Relaxed structures: amorphous Ge32Se52Te16

A learned potential made each cell by melting and quenching, and DFT then relaxed it at 0 K.

A cell of the glass, with its volume free (Ge32Se52Te16), relaxed in r2SCAN+rVV10:
100
Lattice="14.5566 0 0 0 14.5566 0 0 0 14.5566" pbc="T T T"
Ge 6.341 0.973 0.125
Se 12.366 3.592 0.138
Te 5.79 7.261 0.126
Ge 14.09 5.365 0.184
Se 8.113 13.928 0.235
Se 8.905 5.25 0.306
Se 4.272 14.426 0.405
Se 3.602 3.893 0.463
Te 12.522 7.493 0.525
Se 0.652 1.412 0.684
Se 2.4 11.84 0.79
Se 13.031 12.364 1.072
Ge 11.054 5.389 1.29
Se 6.727 2.532 1.926
Se 0.629 5.162 2.196
Se 0.378 9.524 2.754
Te 8.365 13.394 2.803
Ge 0.876 1.347 3.047
Te 10.895 0.301 3.133
Te 5.037 9.413 3.109
Te 7.74 9.394 3.079
Ge 13.189 11.034 3.077
Te 4.366 6.716 3.206
Se 1.558 13.641 3.192
Ge 13.166 7.831 3.269
Se 11.352 9.589 3.443
Se 11.058 4.904 3.553
Ge 6.888 0.914 3.653
Se 13.285 2.007 3.78
Se 2.565 2.763 3.958
Ge 13.527 4.656 4.089
Se 4.982 14.175 4.28
Se 2.21 7.336 4.491
Se 8.078 2.037 5.445
Te 13.186 12.266 5.44
Ge 1.106 12.972 5.405
Ge 3.53 1.182 5.47
Te 8.272 10.777 5.5
Se 2.687 11.176 5.511
Ge 10.148 0.705 5.605
Se 5.206 5.825 5.979
Se 8.716 6.886 6.139
Se 0.049 8.509 6.142
Ge 3.086 6.655 6.591
Se 1.841 0.152 6.839
Se 11.755 1.928 6.826
Te 6.068 9.844 6.864
Se 4.852 2.276 7.028
Se 12.392 5.562 6.987
Ge 6.55 0.417 7.094
Ge 1.728 9.851 7.221
Se 9.697 13.555 7.231
Se 1.488 5.169 7.629
Se 11.704 9.762 7.669
Ge 10.239 6.317 7.837
Ge 14.282 6.781 7.755
Ge 7.44 7.733 8.127
Se 3.358 8.431 8.222
Te 4.905 12.491 8.523
Ge 11.107 0.442 8.575
Te 5.608 5.53 8.593
Se 9.695 4.206 8.78
Se 0.761 11.238 8.881
Se 13.196 13.941 9.063
Se 7.594 1.376 9.221
Te 10.126 8.546 9.301
Ge 13.401 9.867 9.337
Ge 7.546 4.025 9.915
Se 14.162 7.674 9.939
Se 4.001 14.488 10.014
Ge 5.534 11.472 10.848
Ge 6.138 0.404 10.877
Ge 10.902 1.352 10.919
Se 6.54 9.311 10.917
Se 12.941 2.662 11.019
Ge 12.791 12.966 11.208
Se 12.21 10.658 11.254
Se 7.61 6.382 11.445
Se 4.103 5.58 11.51
Se 3.299 11.278 11.618
Se 7.194 12.998 11.652
Se 11.39 6.288 11.854
Se 2.413 2.054 12.125
Se 9.526 2.768 12.31
Se 10.922 13.966 12.277
Ge 11.551 3.98 12.39
Te 0.439 13.392 12.427
Se 6.283 2.12 12.58
Se 0.577 5.439 12.637
Ge 2.706 4.303 12.841
Ge 6.048 5.12 13.019
Ge 9.334 6.735 13.019
Te 0.351 9.16 13.21
Ge 6.879 9.178 13.298
Se 9.276 9.038 13.662
Ge 3.7 10.534 13.819
Te 2.839 8.12 14.201
Ge 0.285 11.542 14.276
Ge 2.843 1.694 14.438
Se 5.951 11.092 14.389

A cell of the glass, with its volume free (Ge32Se52Te16), relaxed in r2SCAN+rVV10:
100
Lattice="14.688 0 0 0 14.688 0 0 0 14.688" pbc="T T T"
Se 6.266 9.183 0.019
Ge 5.115 13.299 0.31
Se 4.17 0.781 0.496
Se 7.516 13.357 0.497
Se 12.536 14.315 0.617
Se 10.659 11.16 1.08
Te 5.597 5.389 1.507
Se 14.322 10.929 1.47
Ge 12.308 9.576 1.608
Se 3.994 11.699 1.693
Se 6.821 2.108 1.838
Ge 7.628 14.686 2.456
Te 3.875 7.216 2.71
Ge 9.621 3.094 2.833
Se 9.975 0.309 3.099
Ge 13.996 4.294 3.483
Te 13.657 12.354 3.598
Se 12.207 8.46 3.723
Se 6.327 9.677 3.687
Se 14.117 1.853 3.846
Ge 6.191 3.527 3.843
Te 0.012 8.205 3.981
Se 6.19 13.628 3.995
Se 11.534 4.446 4.219
Se 2.495 2.067 4.626
Te 7.702 7.735 4.6
Se 8.404 3.518 4.847
Ge 7.208 11.607 4.79
Se 9.588 11.657 4.817
Te 3.588 6.274 5.223
Ge 0.105 10.556 5.173
Ge 9.948 13.967 5.294
Te 4.877 1.67 5.541
Se 0.265 5.1 5.658
Te 2.585 11.158 5.718
Ge 13.209 1.642 6.019
Ge 5.919 6.825 6.308
Te 12.356 13.871 6.334
Ge 1.49 3.266 6.456
Te 11.499 3.501 6.58
Se 8.352 0.312 6.721
Se 6.199 11.623 6.929
Te 1.772 13.545 6.87
Te 13.06 10.4 7.133
Se 6.829 4.893 7.419
Ge 5.052 3.335 7.575
Se 0.192 1.732 7.742
Se 1.729 8.081 7.836
Ge 7.839 12.978 7.931
Se 2.924 4.233 8.113
Se 5.609 8.342 8.108
Se 9.406 7.73 8.239
Se 9.843 11.819 8.402
Ge 14.352 8.809 8.698
Se 5.784 1.451 8.827
Se 13.031 6.798 8.893
Se 0.652 12.737 9.003
Ge 7.418 7.764 9.576
Ge 2.96 13.168 9.591
Se 4.026 10.91 9.74
Se 9.923 0.891 9.797
Ge 2.54 9.111 9.849
Ge 11.103 7.747 9.923
Se 6.735 13.334 9.973
Se 12.486 3.515 10.274
Se 8.595 3.928 10.299
Ge 9.5 11.1 10.625
Ge 6.683 2.6 10.722
Se 3.686 7.2 10.782
Se 0.445 9.694 10.795
Te 11.812 10.033 10.945
Ge 7.098 5.661 10.956
Se 5.101 4.319 11.121
Ge 8.444 14.395 11.229
Te 7.569 9.597 11.411
Se 13.206 0.096 11.451
Se 2.949 1.699 11.519
Ge 11.447 1.711 11.456
Se 10.362 6.482 11.785
Ge 12.289 5.11 12.015
Se 14.16 6.572 11.977
Ge 1.228 3.494 12.149
Se 9.56 12.697 12.432
Se 7.09 1.119 12.571
Se 4.739 12.241 12.905
Ge 3.36 7.041 13.119
Se 7.583 6.045 13.269
Se 10.368 2.415 13.424
Se 1.223 13.294 13.373
Ge 2.475 0.627 13.534
Ge 14.067 0.125 13.635
Se 2.309 5.071 13.965
Se 2.343 9.03 14.04
Ge 5.606 6.975 14.15
Se 0.682 2.093 14.338
Te 12.277 3.966 14.345
Ge 4.265 10.39 14.407
Ge 12.546 11.992 14.358
Te 14.317 6.598 14.536
Se 12.17 8.14 14.464

A cell of the glass, with its volume free (Ge32Se52Te16), relaxed in r2SCAN+rVV10:
100
Lattice="14.7331 0 0 0 14.7331 0 0 0 14.7331" pbc="T T T"
Se 7.62 0.555 0.044
Se 7.852 4.206 0.203
Se 8.041 7.943 0.301
Se 4.651 5.647 0.424
Ge 12.248 0.898 0.545
Ge 13.873 5.352 0.545
Ge 9.436 5.966 0.541
Se 14.176 11.827 0.588
Se 0.98 7.143 0.778
Ge 9.042 2.29 0.884
Se 4.488 12.927 0.946
Ge 0.535 1.851 0.975
Ge 2.388 5.333 0.993
Se 11.065 13.637 1.107
Se 12.519 8.662 1.323
Se 2.623 0.835 1.394
Ge 6.616 12.087 1.455
Ge 13.673 10.458 2.438
Se 5.856 2.6 2.535
Te 13.244 2.165 2.587
Ge 7.526 8.257 2.578
Se 5.815 10.037 2.589
Se 10.377 6.041 2.676
Ge 3.567 2.313 3.013
Se 2.35 4.365 3.176
Se 1.065 9.964 3.313
Te 9.489 1.912 3.392
Te 7.819 13.268 3.416
Se 6.423 6.528 3.589
Se 9.102 9.458 3.9
Ge 8.486 5.145 4.061
Se 0.361 14.038 4.074
Ge 6.946 1.434 4.414
Te 12.107 11.392 4.367
Ge 7.267 10.923 4.49
Se 3.745 12.455 4.634
Ge 12.879 14.041 5.16
Se 3.371 1.594 5.259
Se 1.402 7.031 5.4
Ge 0.331 9.137 5.387
Ge 2.282 14.193 5.361
Te 12.487 8.898 5.653
Se 4.413 8.822 5.771
Se 9.378 6.546 5.996
Ge 3.308 10.872 6.382
Se 14.425 2.404 6.487
Se 10.76 2.98 6.478
Se 7.062 3.606 6.544
Ge 6.199 10.148 6.67
Se 8.939 12.746 6.945
Se 1.013 10.775 7.003
Ge 9.164 4.602 7.223
Ge 0.865 6.412 7.637
Se 13.057 13.568 7.571
Ge 12.712 3.531 7.687
Se 5.687 0.19 7.758
Te 13.007 6.167 7.806
Se 7.987 9.074 7.807
Se 2.146 14.415 7.752
Ge 14.641 0.504 7.961
Se 4.833 11.488 8.118
Se 2.135 4.472 8.17
Ge 6.793 2.176 8.459
Ge 7.688 13.982 8.586
Ge 8.825 11.103 8.711
Se 5.412 6.728 8.8
Te 1.906 8.142 9.303
Se 8.776 1.21 9.351
Ge 3.294 5.994 9.597
Se 10.952 10.588 9.57
Se 12.287 2.498 9.803
Te 9.229 5.013 9.8
Se 5.511 3.186 10.187
Ge 6.671 5.292 10.198
Se 7.322 12.232 10.17
Te 14.49 1.411 10.386
Te 14.364 10.37 10.601
Te 2.114 12.929 10.598
Te 3.17 0.684 11.244
Se 13.485 12.599 11.464
Ge 11.235 11.909 11.587
Se 3.142 5.022 11.76
Se 10.127 13.988 12.001
Te 5.57 14.375 11.996
Se 6.825 6.375 12.313
Se 3.561 8.674 12.585
Te 13.048 5.241 12.716
Se 14.639 8.93 12.729
Te 5.722 10.083 12.847
Ge 4.525 6.522 12.95
Se 2.163 12.214 13.062
Te 10.918 6.835 13.281
Se 10.911 10.409 13.377
Ge 4.503 12.368 13.351
Se 14.249 0.478 14.052
Se 10.888 2.43 14.122
Ge 13.106 10.015 14.181
Ge 9.304 13.72 14.243
Se 8.062 11.647 14.34
Se 1.054 3.79 14.355

A cell of the glass, with its volume free (Ge32Se52Te16), relaxed in r2SCAN+rVV10:
100
Lattice="14.6684 0 0 0 14.6684 0 0 0 14.6684" pbc="T T T"
Ge 14.505 2.964 0.337
Se 7.517 12.351 0.307
Se 11.982 2.215 0.457
Ge 8.794 14.375 0.488
Ge 5.595 0.876 0.686
Se 12.569 5.815 0.752
Se 3.565 9.151 0.856
Se 4.009 2.571 1.002
Se 9.03 5.52 1.095
Se 5.568 6.026 1.229
Se 14.439 9.135 1.203
Ge 0.004 6.77 1.269
Ge 3.4 6.847 1.319
Ge 0.622 14.436 1.327
Se 9.685 9.109 1.399
Te 2.566 12.798 1.533
Se 13.259 13.282 1.72
Ge 11.95 0.534 2.162
Ge 5.212 4.065 2.524
Se 6.225 14.394 2.691
Se 9.715 14.595 2.696
Ge 9.468 7.179 2.763
Te 0.542 1.957 2.937
Ge 3.505 9.802 3.152
Se 5.635 10.803 3.293
Se 7.24 3.413 3.356
Se 0.24 6.229 3.583
Ge 2.628 6.381 3.57
Te 1.526 11.361 3.679
Se 11.542 6.837 3.874
Se 12.945 1.65 4.036
Se 3.544 4.329 4.27
Se 7.695 7.286 4.331
Te 5.664 1.358 4.591
Se 3.418 8.187 4.881
Te 10.365 10.872 4.874
Ge 5.234 12.136 5.226
Te 3.628 14.078 5.408
Ge 11.316 8.57 5.527
Se 7.515 12.801 5.655
Te 10.487 4.247 5.806
Ge 8.81 6.201 6.136
Te 13.794 9.124 6.076
Ge 8.09 10.286 6.239
Se 0.498 3.566 6.946
Se 0.65 14.66 7.182
Se 9.957 7.914 7.393
Se 7.204 5.083 7.523
Te 4.982 10.746 7.473
Se 1.775 7.176 7.641
Te 4.048 6.022 7.707
Te 12.664 11.076 7.664
Ge 9.129 3.712 7.957
Te 3.953 2.1 8.054
Ge 6.621 12.997 8.11
Te 2.239 10.835 8.413
Se 8.663 1.427 8.488
Ge 0.605 5.316 8.497
Ge 1.197 1.952 8.697
Se 8.574 11.394 8.663
Se 13.093 6.22 8.766
Ge 1.796 13.402 8.789
Se 12.47 2.275 8.854
Se 14.297 10.107 9.493
Te 4.035 14.502 9.605
Ge 10.564 1.286 9.935
Ge 12.104 4.399 9.871
Se 9.817 4.943 9.877
Se 7.416 8.061 9.957
Se 11.26 13.661 10.117
Ge 3.842 5.372 10.216
Te 5.599 3.434 10.425
Se 1.582 4.694 10.603
Ge 7.686 10.304 10.619
Se 0.497 13.757 10.815
Ge 0.034 11.56 11.376
Se 7.645 14.159 11.397
Se 5.599 11.051 11.632
Ge 9.667 13.011 11.749
Se 4.08 7.167 11.777
Ge 6.445 7.061 11.95
Se 9.569 10.671 12.043
Se 10.068 2.076 12.067
Se 13.021 4.161 12.089
Se 14.249 7.55 12.183
Se 10.451 7.282 12.438
Te 7.139 4.682 12.502
Se 1.763 10.327 12.472
Ge 12.125 0.945 12.878
Se 13.027 11.278 13.035
Ge 6.347 12.903 12.953
Ge 12.506 6.269 13.094
Ge 14.483 9.456 13.549
Se 4.497 14.251 13.596
Se 7.057 8.45 13.779
Se 10.722 13.63 13.875
Se 0.843 0.915 13.977
Se 7.67 1.665 14.434
Ge 9.126 7.483 14.411
Se 1.749 5.854 14.596

A cell of the glass, with its volume free (Ge32Se52Te16), relaxed in r2SCAN+rVV10:
100
Lattice="14.7559 0 0 0 14.7559 0 0 0 14.7559" pbc="T T T"
Se 6.065 13.292 0.104
Ge 8.507 12.879 0.237
Se 2.843 11.523 0.548
Se 9.512 5.783 0.553
Se 5.302 5.934 0.694
Ge 2.528 9.175 0.735
Se 9.231 0.326 0.757
Se 1.63 4.649 0.826
Te 11.941 9.748 0.872
Se 11.933 2.831 1.1
Se 0.305 8.731 1.305
Te 4.391 1.354 1.416
Ge 11.097 4.847 2.021
Se 8.245 11.38 2.037
Se 12.96 6.289 2.313
Te 2.077 0.449 2.526
Ge 14.698 4.652 2.464
Ge 3.278 5.34 2.573
Se 3.599 8.27 2.687
Ge 10.482 10.802 2.654
Te 13.59 2.343 2.961
Se 6.979 4.326 3.062
Te 14.086 12.573 3.054
Ge 4.777 3.252 3.222
Ge 1.226 7.891 3.351
Te 11.485 13.005 3.659
Se 5.565 13.651 3.998
Se 10.136 8.901 4.061
Se 2.727 11.173 4.065
Se 8.604 0.909 4.195
Ge 3.189 13.495 4.22
Se 10.449 4.666 4.288
Se 1.172 5.593 4.325
Ge 8.535 3.283 4.468
Ge 0.494 11.097 4.871
Se 14.594 8.811 5.024
Se 6.48 8.667 5.078
Se 4.608 2.57 5.517
Ge 8.592 9.583 5.73
Se 8.27 11.924 5.825
Ge 5.163 0.3 5.856
Ge 8.591 0.986 6.574
Se 3.058 14.136 6.558
Se 2.883 8.346 6.782
Se 8.491 3.336 6.865
Te 5.509 5.593 6.998
Se 12.018 11.431 7.003
Ge 5.268 8.173 7.116
Se 0.522 11.613 7.184
Ge 9.973 12.432 7.438
Se 10.531 0.012 7.481
Te 13.313 4.798 7.592
Se 6.715 14.743 7.628
Te 9.57 8.291 7.82
Te 4.748 11.745 7.847
Ge 2.512 10.443 7.88
Ge 12.31 9.176 8.021
Te 3.493 4.999 8.769
Se 11.82 3.224 8.877
Se 0.8 2.387 9.103
Te 5.92 9.569 9.162
Se 8.982 12.09 9.548
Se 1.495 13.487 9.534
Te 14.221 6.496 9.632
Se 4.207 1.023 10.009
Ge 9.649 9.853 9.967
Se 1.85 9.794 10.129
Ge 13.475 2.168 10.255
Se 7.003 3.591 10.376
Ge 1.894 0.843 10.511
Ge 4.628 3.373 10.46
Se 11.914 9.618 10.456
Se 12.899 14.623 10.619
Ge 1.904 11.895 11.203
Se 10.409 5.847 11.36
Ge 12.767 5.515 11.541
Se 8.145 8.958 11.504
Se 7.205 14.586 11.55
Se 4.367 12.18 11.77
Ge 7.741 2.042 12.078
Se 6.269 6.351 12.098
Te 10.314 2.353 12.243
Se 13.591 3.394 12.292
Se 3.551 3.676 12.587
Ge 14.193 14.228 12.587
Ge 4.982 14.7 12.62
Se 1.368 0.877 12.822
Se 0.142 11.947 12.8
Te 10.073 12.37 12.996
Se 2.852 8.147 13.355
Ge 5.553 4.552 13.516
Ge 10.771 6.834 13.533
Ge 10.651 0.105 13.581
Se 13.153 6.687 13.571
Ge 5.112 7.64 13.736
Te 9.754 9.219 13.733
Ge 4.822 11.422 14.054
Se 6.963 2.803 14.229
Se 12.907 14.682 14.51
Se 6.221 9.571 14.551

A cell of the glass, with its volume free (Ge32Se52Te16), relaxed in r2SCAN+rVV10:
100
Lattice="14.6032 0 0 0 14.6032 0 0 0 14.6032" pbc="T T T"
Se 10.338 2.955 0.341
Te 12.057 0.6 0.536
Te 3.259 2.141 0.57
Se 1.969 5.837 0.589
Se 0.737 1.772 0.691
Se 13.554 12.994 0.858
Ge 1.184 14.073 0.945
Se 6.432 3.504 1.029
Ge 1.474 8.032 1.293
Se 3.022 9.806 1.341
Te 13.024 5.1 1.379
Ge 10.051 13.747 1.379
Te 6.201 10.659 1.886
Se 8.187 0.401 2.057
Ge 10.812 4.157 2.347
Se 9.205 5.833 2.747
Se 2.262 13.379 2.936
Ge 7.221 4.571 3.025
Se 10.798 12.311 3.14
Ge 4.455 9.107 3.24
Ge 13.135 12.786 3.277
Se 5.573 6.223 3.414
Ge 13.49 6.482 3.49
Se 0.988 7.574 3.608
Se 11.654 8.003 3.735
Se 1.835 2.589 3.851
Te 14.6 10.74 3.85
Se 7.605 11.462 3.874
Ge 8.925 1.526 4.058
Se 11.027 2.617 4.145
Se 13.517 0.267 4.366
Se 5.487 14.21 4.404
Ge 1.282 0.323 4.476
Se 7.22 2.996 4.769
Se 13.571 4.862 5.233
Ge 12.759 9.492 5.226
Se 3.947 10.807 5.178
Se 3.527 3.165 5.403
Ge 6.223 10.692 5.638
Ge 5.57 6.754 5.766
Se 9.201 0.045 5.883
Ge 4.222 0.953 5.925
Se 3.248 7.08 6.051
Se 10.965 10.749 6.182
Ge 6.931 14.113 6.276
Se 7.016 8.571 6.39
Se 10.311 6.478 6.547
Se 2.223 14.434 6.585
Ge 12.682 6.368 6.826
Se 13.982 8.353 6.911
Se 6.346 5.267 7.407
Se 7.024 12.041 7.455
Se 14.426 12.073 7.558
Se 5.801 1.139 7.684
Te 1.602 4.687 7.982
Ge 12.138 11.668 8.039
Se 13.309 1.824 8.078
Te 3.114 10.401 8.217
Ge 3.53 7.763 8.352
Se 10.895 13.62 8.581
Ge 10.237 5.558 8.72
Se 9.419 3.347 8.809
Se 12.654 5.654 9.147
Ge 5.911 7.058 9.152
Ge 14.251 3.586 9.346
Se 1.442 6.91 9.298
Ge 12.519 0.29 9.745
Ge 5.072 13.5 9.721
Ge 14.443 11.668 9.925
Se 9.178 7.229 10.016
Se 12.401 10.386 10.024
Se 8.718 10.783 10.425
Se 7.37 14.393 10.364
Ge 6.379 9.862 10.729
Te 3.504 0.941 10.782
Te 1.966 10.443 10.785
Se 14.184 13.793 11.039
Ge 9.922 3.065 11.107
Te 5.177 5.451 11.241
Se 11.357 1.237 11.597
Te 2.385 3.951 11.634
Se 14.444 3.222 11.667
Se 5.174 11.914 11.852
Se 11.277 4.809 12.071
Se 7.884 2.495 12.232
Ge 9.783 6.647 12.257
Te 14.124 7.313 12.384
Te 3.989 7.678 12.359
Ge 6.914 13.421 12.432
Ge 8.975 10.127 12.649
Ge 1.861 6.224 12.811
Se 6.931 9.135 13.104
Ge 3.705 0.406 13.262
Te 10.988 8.68 13.402
Te 9.367 12.705 13.508
Se 2.294 13.094 13.738
Se 8.012 6.18 13.766
Ge 8.226 3.866 14.131
Se 5.908 0.077 14.163
Te 14.392 9.24 14.322
